Relaxed structures: Pnma YF3(010) on Pn-3m SiC2N4(100)

3 cells of YF3(010) on 2 of SiC2N4(100), with [100] along [010]; the film is strained by +4.2% and +2.0% in the plane and −2.1% along its normal. The learned potential PET-MAD placed the film on the substrate, for up to three pairs of terminations. DFT then relaxed up to 6 Å on each side of the interface, with the rest of the substrate held and the rest of the film rigid, and the same atoms of each slab alone.

The strained slab of Pnma YF3(010) alone (108 F and 36 Y atoms), relaxed in r2SCAN+rVV10:
144
Lattice="6.6394 0 0 0 13.2788 0 0 0 33.6" pbc="T T F"
F 3.855 3.024 7.186
F 0.536 3.852 7.186
F 3.856 7.449 7.186
F 0.536 8.279 7.186
F 3.855 11.877 7.186
F 0.535 12.705 7.186
F 4.811 0.622 8.364
F 1.49 1.827 8.364
Y 5.696 2.741 8.419
Y 2.375 4.135 8.419
F 4.812 5.048 8.364
F 1.49 6.253 8.364
Y 5.697 7.166 8.419
Y 2.377 8.562 8.419
F 4.809 9.475 8.364
F 1.492 10.681 8.365
Y 5.695 11.593 8.419
Y 2.375 12.988 8.419
F 3.809 2.913 9.722
F 0.489 3.963 9.723
F 3.809 7.339 9.722
F 0.489 8.389 9.722
F 3.808 11.765 9.723
F 0.488 12.816 9.722
F 2.648 0.644 10.498
F 5.967 1.806 10.5
F 2.648 5.07 10.498
F 5.968 6.232 10.5
F 2.648 9.496 10.498
F 5.967 10.658 10.499
Y 0.712 0.441 11.781
Y 4.032 2.008 11.78
F 1.743 2.712 11.787
F 5.064 4.163 11.788
Y 0.713 4.867 11.781
Y 4.032 6.434 11.779
F 1.743 7.138 11.786
F 5.064 8.589 11.788
Y 0.713 9.293 11.78
Y 4.032 10.86 11.78
F 1.743 11.564 11.786
F 5.064 13.016 11.789
F 2.665 0.636 13.033
F 5.988 1.81 13.037
F 2.665 5.062 13.033
F 5.988 6.236 13.037
F 2.665 9.489 13.033
F 5.988 10.663 13.037
F 3.814 2.852 13.867
F 0.498 4.027 13.872
F 3.814 7.278 13.867
F 0.498 8.453 13.872
F 3.814 11.704 13.867
F 0.498 12.88 13.872
F 4.739 0.501 15.126
F 1.422 1.949 15.125
Y 5.773 2.638 15.126
Y 2.458 4.251 15.126
F 4.739 4.927 15.126
F 1.422 6.376 15.125
Y 5.773 7.064 15.126
Y 2.458 8.678 15.126
F 4.739 9.354 15.126
F 1.422 10.802 15.125
Y 5.773 11.49 15.126
Y 2.458 13.104 15.126
F 3.814 2.853 16.384
F 0.496 4.026 16.382
F 3.814 7.279 16.384
F 0.496 8.452 16.382
F 3.814 11.705 16.384
F 0.496 12.878 16.382
F 2.665 0.634 17.218
F 5.989 1.809 17.215
F 2.665 5.061 17.218
F 5.989 6.236 17.215
F 2.665 9.487 17.218
F 5.989 10.662 17.215
Y 0.703 0.408 18.473
Y 4.029 2.023 18.473
F 1.741 2.714 18.474
F 5.061 4.162 18.473
Y 0.703 4.834 18.473
Y 4.029 6.45 18.473
F 1.741 7.14 18.474
F 5.061 8.588 18.473
Y 0.703 9.261 18.473
Y 4.029 10.876 18.473
F 1.741 11.566 18.474
F 5.061 13.014 18.473
F 2.665 0.636 19.727
F 5.988 1.81 19.732
F 2.665 5.062 19.727
F 5.988 6.236 19.732
F 2.665 9.489 19.727
F 5.988 10.663 19.732
F 3.814 2.852 20.562
F 0.498 4.027 20.567
F 3.814 7.278 20.562
F 0.498 8.453 20.567
F 3.814 11.704 20.562
F 0.498 12.88 20.567
F 4.741 0.498 21.815
F 1.421 1.953 21.819
Y 5.773 2.644 21.829
Y 2.454 4.232 21.828
F 4.741 4.924 21.815
F 1.421 6.379 21.819
Y 5.773 7.071 21.829
Y 2.454 8.659 21.828
F 4.741 9.35 21.815
F 1.421 10.805 21.819
Y 5.773 11.497 21.829
Y 2.454 13.085 21.828
F 3.836 2.856 23.102
F 0.518 4.017 23.107
F 3.836 7.282 23.102
F 0.518 8.444 23.107
F 3.836 11.708 23.102
F 0.518 12.87 23.107
F 2.677 0.696 23.896
F 5.996 1.752 23.896
F 2.677 5.122 23.896
F 5.996 6.178 23.896
F 2.677 9.549 23.896
F 5.996 10.604 23.896
Y 0.778 0.516 25.199
Y 4.097 1.933 25.197
Y 0.778 4.942 25.199
Y 4.097 6.359 25.197
Y 0.778 9.368 25.199
Y 4.097 10.786 25.197
F 1.688 2.83 25.256
F 5.006 4.04 25.255
F 1.688 7.256 25.256
F 5.006 8.466 25.255
F 1.688 11.682 25.256
F 5.006 12.893 25.255
F 2.624 0.802 26.444
F 5.944 1.644 26.444
F 2.624 5.228 26.444
F 5.944 6.07 26.444
F 2.624 9.655 26.444
F 5.944 10.497 26.444
